Relaxed structures from a DFT study of interstitial Si in ScSi (Cmcm)

They can include metastable forms and reference structures, such as a clean host or a free molecule. Learned potentials proposed many of the starting structures, and made any amorphous part.

A periodic cell (Sc48Si49), relaxed in r2SCAN:
97
Lattice="-7.9832 9.8915 0 7.9832 9.8915 0 7.9832 0 -10.9901" pbc="T T T"
Sc 9.979 16.094 -10.314
Sc 7.978 1.352 -10.077
Si 7.985 4.134 -10.073
Si 3.992 4.159 -10.073
Sc 5.997 6.314 -10.068
Sc 9.979 6.31 -10.076
Si 1.996 9.062 -10.091
Si 6.046 9.102 -10.111
Si 9.98 9.09 -10.078
Si 13.913 9.102 -10.111
Sc 3.998 11.244 -10.077
Sc 8.002 11.274 -10.082
Sc 11.957 11.274 -10.082
Si 3.99 14.025 -10.073
Si 7.983 14.05 -10.073
Sc 5.979 16.206 -10.068
Si 5.943 0.806 -8.243
Sc 5.994 3.552 -8.243
Si 7.984 5.728 -8.243
Si 3.978 5.799 -8.243
Si 1.996 7.503 -8.243
Sc 7.995 8.514 -8.243
Sc 11.964 8.514 -8.243
Sc -0.233 8.58 -8.243
Sc 4.226 8.58 -8.243
Si 1.996 10.649 -8.243
Si 6.032 10.697 -8.243
Si 9.98 10.683 -8.243
Sc 1.996 13.437 -8.243
Sc 5.982 13.443 -8.243
Sc 9.979 13.464 -8.243
Si 3.992 15.62 -8.243
Si 7.998 15.691 -8.243
Sc 3.974 1.383 -6.404
Si 7.985 4.134 -6.414
Si 3.992 4.159 -6.413
Sc 5.997 6.314 -6.418
Si -2.053 9.102 -6.375
Si 1.996 9.062 -6.395
Si 6.046 9.102 -6.375
Si 9.98 9.09 -6.408
Sc -0.005 11.244 -6.41
Sc 3.998 11.244 -6.41
Sc 8.002 11.274 -6.404
Si 3.99 14.025 -6.414
Si 7.983 14.05 -6.413
Sc 1.996 16.201 -6.41
Sc 5.979 16.206 -6.418
Sc 1.996 6.202 -6.172
Sc 1.996 3.551 -4.552
Sc 5.99 3.561 -4.583
Sc -0.011 8.512 -4.577
Sc 4.004 8.512 -4.577
Sc 7.999 8.51 -4.561
Si -2.006 10.695 -4.57
Si 1.996 10.714 -4.567
Si 5.998 10.696 -4.57
Si 9.98 10.679 -4.575
Sc 1.996 13.462 -4.581
Sc 5.985 13.453 -4.583
Si -0.001 15.626 -4.585
Si 3.994 15.626 -4.585
Sc 3.977 18.402 -4.561
Si -0.043 5.725 -4.539
Si 4.036 5.725 -4.539
Si 1.996 9.092 -2.76
Sc 0.001 11.264 -2.752
Sc 3.992 11.264 -2.752
Si -0.009 14.021 -2.764
Si 4.002 14.021 -2.764
Sc 1.996 16.202 -2.763
Si -0.009 4.13 -2.732
Si 4.002 4.13 -2.732
Sc -1.995 6.318 -2.748
Sc 1.996 6.31 -2.733
Sc 5.988 6.318 -2.748
Si -1.995 9.098 -2.748
Si 5.988 9.098 -2.748
Sc -3.992 11.264 -2.744
Sc 7.984 11.264 -2.744
Si 1.996 18.983 -2.736
Si -0.043 15.616 -0.957
Si 4.036 15.616 -0.957
Sc -1.993 3.562 -0.914
Sc 1.996 3.57 -0.915
Si -0.001 5.734 -0.911
Si 3.994 5.734 -0.911
Sc -3.979 8.512 -0.919
Sc 0.016 8.511 -0.935
Sc 3.976 8.511 -0.935
Si -5.987 10.714 -0.93
Si -1.985 10.695 -0.926
Si 1.996 10.679 -0.921
Si 5.977 10.695 -0.926
Sc 1.996 13.442 -0.944
Sc -1.998 13.453 -0.914
Sc -0.011 18.404 -0.919

A periodic cell (Sc48Si49), relaxed in r2SCAN:
97
Lattice="-7.9832 9.8915 0 7.9832 9.8915 0 7.9832 0 -10.9901" pbc="T T T"
Sc 7.983 1.494 -10.162
Si 7.983 13.779 -10.24
Si 3.973 4.157 -10.085
Si 7.983 4.193 -10.072
Sc 5.968 6.313 -10.072
Sc 9.998 6.313 -10.072
Si 5.971 9.051 -10.086
Si 9.995 9.051 -10.086
Si 2.014 9.185 -10.086
Si 13.952 9.185 -10.086
Sc 7.983 11.132 -10.092
Sc 4.034 11.283 -10.103
Sc 11.932 11.283 -10.104
Si 4.01 14.049 -10.085
Sc 6.071 16.192 -10.028
Sc 9.896 16.192 -10.029
Si 5.873 0.941 -8.244
Sc 5.965 3.63 -8.243
Si 3.946 5.74 -8.243
Si 7.983 5.764 -8.243
Sc 3.962 8.52 -8.244
Sc 7.983 8.483 -8.243
Sc 12.004 8.52 -8.244
Sc -0.001 9.248 -8.248
Si 5.99 10.605 -8.243
Si 9.976 10.605 -8.243
Si 2.108 10.833 -8.244
Sc 5.894 13.289 -8.242
Sc 10.072 13.289 -8.242
Sc 2.018 13.521 -8.243
Si 7.983 14.812 -8.242
Si 4.037 15.632 -8.243
Si 7.985 16.895 -8.232
Sc 1.917 6.298 -6.452
Sc 6.067 16.19 -6.453
Sc 3.949 1.391 -6.384
Si 3.974 4.157 -6.401
Si 7.983 4.193 -6.415
Sc 5.968 6.312 -6.415
Si 5.97 9.051 -6.402
Si 9.995 9.051 -6.402
Si -2.013 9.185 -6.402
Si 2.012 9.185 -6.402
Sc 7.983 11.13 -6.394
Sc 4.033 11.282 -6.384
Si 4.009 14.048 -6.401
Sc 2.014 16.204 -6.415
Sc 0 11.385 -6.327
Si 7.983 13.775 -6.245
Sc 5.974 3.59 -4.583
Si 0 5.694 -4.575
Si 3.965 5.753 -4.588
Sc 0 8.533 -4.612
Sc 3.975 8.513 -4.589
Sc 7.983 8.501 -4.565
Si -2.015 10.713 -4.561
Si 2.014 10.713 -4.561
Si 5.988 10.658 -4.565
Si 9.977 10.658 -4.565
Sc 2.009 13.481 -4.583
Si 0 15.649 -4.58
Si 4.018 15.645 -4.588
Sc 4.008 18.404 -4.589
Sc 2.025 3.533 -4.522
Sc 5.958 13.424 -4.522
Sc 5.987 6.317 -2.758
Si -1.997 9.081 -2.762
Si 1.996 9.081 -2.762
Sc 0 11.257 -2.757
Si 0 14.032 -2.771
Sc 1.996 16.209 -2.758
Si 0 4.14 -2.724
Si 3.992 4.163 -2.747
Sc -1.997 6.317 -2.738
Sc 1.996 6.316 -2.738
Si 5.986 9.081 -2.735
Sc -3.991 11.269 -2.749
Sc 3.991 11.269 -2.749
Sc 7.983 11.257 -2.74
Si 3.991 14.054 -2.748
Si 1.997 18.972 -2.735
Sc -2.025 13.425 -0.973
Sc 2.024 13.425 -0.973
Sc -2.01 3.59 -0.912
Sc 2.01 3.59 -0.912
Si 0 5.758 -0.916
Si 4.02 5.754 -0.907
Sc -4.008 8.513 -0.908
Sc 0 8.502 -0.932
Sc 4.007 8.513 -0.908
Si -5.968 10.714 -0.937
Si -1.994 10.658 -0.932
Si 1.993 10.658 -0.932
Si 5.967 10.714 -0.937
Si 0 15.589 -0.92
Si 3.963 15.646 -0.907
Sc 0 18.426 -0.886

A periodic cell (Sc48Si49), relaxed in r2SCAN:
97
Lattice="-7.9832 9.8915 0 7.9832 9.8915 0 7.9832 0 -10.9901" pbc="T T T"
Sc 7.973 1.363 -10.057
Si 4.026 4.13 -10.056
Si 7.973 4.144 -10.056
Sc 5.989 6.313 -10.056
Sc 9.958 6.313 -10.057
Si 1.971 9.028 -10.057
Si 13.976 9.028 -10.057
Si 5.978 9.099 -10.057
Si 9.969 9.099 -10.057
Sc 3.988 11.275 -10.057
Sc 7.973 11.281 -10.057
Sc 11.959 11.275 -10.056
Si 3.937 14.021 -10.056
Si 7.974 14.07 -10.056
Sc 5.744 16.139 -10.057
Sc 10.203 16.139 -10.057
Si 7.974 17.216 -10.057
Si 5.977 0.777 -8.226
Sc 5.996 3.553 -8.217
Si 4.04 5.725 -8.189
Si 7.973 5.737 -8.222
Sc 3.99 8.513 -8.232
Sc 7.973 8.517 -8.224
Sc 11.957 8.513 -8.231
Si 1.986 10.668 -8.226
Si 5.979 10.693 -8.227
Si 9.968 10.693 -8.227
Sc 1.968 13.444 -8.217
Sc 5.972 13.475 -8.223
Sc 9.974 13.475 -8.223
Si 3.924 15.616 -8.189
Si 7.973 15.657 -8.208
Sc -0.01 8.624 -7.985
Sc 3.979 1.374 -6.396
Si 3.992 4.132 -6.384
Si 7.974 4.148 -6.388
Sc 1.997 6.315 -6.39
Sc 5.993 6.317 -6.375
Si -2.05 9.103 -6.352
Si 2.03 9.102 -6.352
Si 5.976 9.093 -6.399
Si 9.971 9.093 -6.399
Sc -0.01 11.277 -6.365
Sc 3.984 11.266 -6.396
Sc 7.973 11.257 -6.395
Si 3.971 14.023 -6.384
Si 7.973 14.004 -6.38
Sc 1.971 16.208 -6.375
Sc 5.966 16.206 -6.39
Sc 1.986 3.563 -4.565
Sc 5.978 3.563 -4.558
Si -0.01 5.736 -4.573
Si 3.982 5.729 -4.561
Sc 3.982 8.509 -4.562
Sc 7.973 8.517 -4.577
Si 5.968 10.697 -4.578
Si 9.979 10.697 -4.578
Sc 1.986 13.455 -4.558
Sc 5.978 13.454 -4.565
Si 3.982 15.621 -4.561
Sc 3.982 18.4 -4.562
Sc -0.01 8.517 -4.547
Si -2.015 10.697 -4.545
Si 1.996 10.697 -4.545
Si -0.01 15.627 -4.55
Si 5.934 9.103 -2.771
Sc 7.973 11.276 -2.758
Si 2.03 18.994 -2.771
Si -0.01 4.148 -2.735
Si 3.971 4.132 -2.739
Sc -1.99 6.317 -2.748
Sc 1.97 6.317 -2.748
Sc 5.966 6.315 -2.733
Si -2.007 9.093 -2.724
Si 1.988 9.093 -2.725
Sc -3.999 11.266 -2.727
Sc -0.01 11.257 -2.729
Sc 3.979 11.266 -2.727
Si -0.01 14.005 -2.743
Si 3.992 14.023 -2.739
Sc 1.997 16.207 -2.733
Sc -0.01 18.516 -1.138
Sc -1.988 3.553 -0.905
Sc 1.968 3.553 -0.905
Si -0.01 5.737 -0.901
Si 3.924 5.725 -0.934
Sc -3.993 8.513 -0.891
Sc -0.01 8.517 -0.899
Sc 3.973 8.513 -0.892
Si -5.997 10.669 -0.897
Si -2.004 10.693 -0.896
Si 1.984 10.693 -0.896
Si 5.977 10.669 -0.897
Sc -2.011 13.475 -0.9
Sc 1.991 13.475 -0.9
Si 4.04 15.616 -0.934
Si -0.01 15.657 -0.915
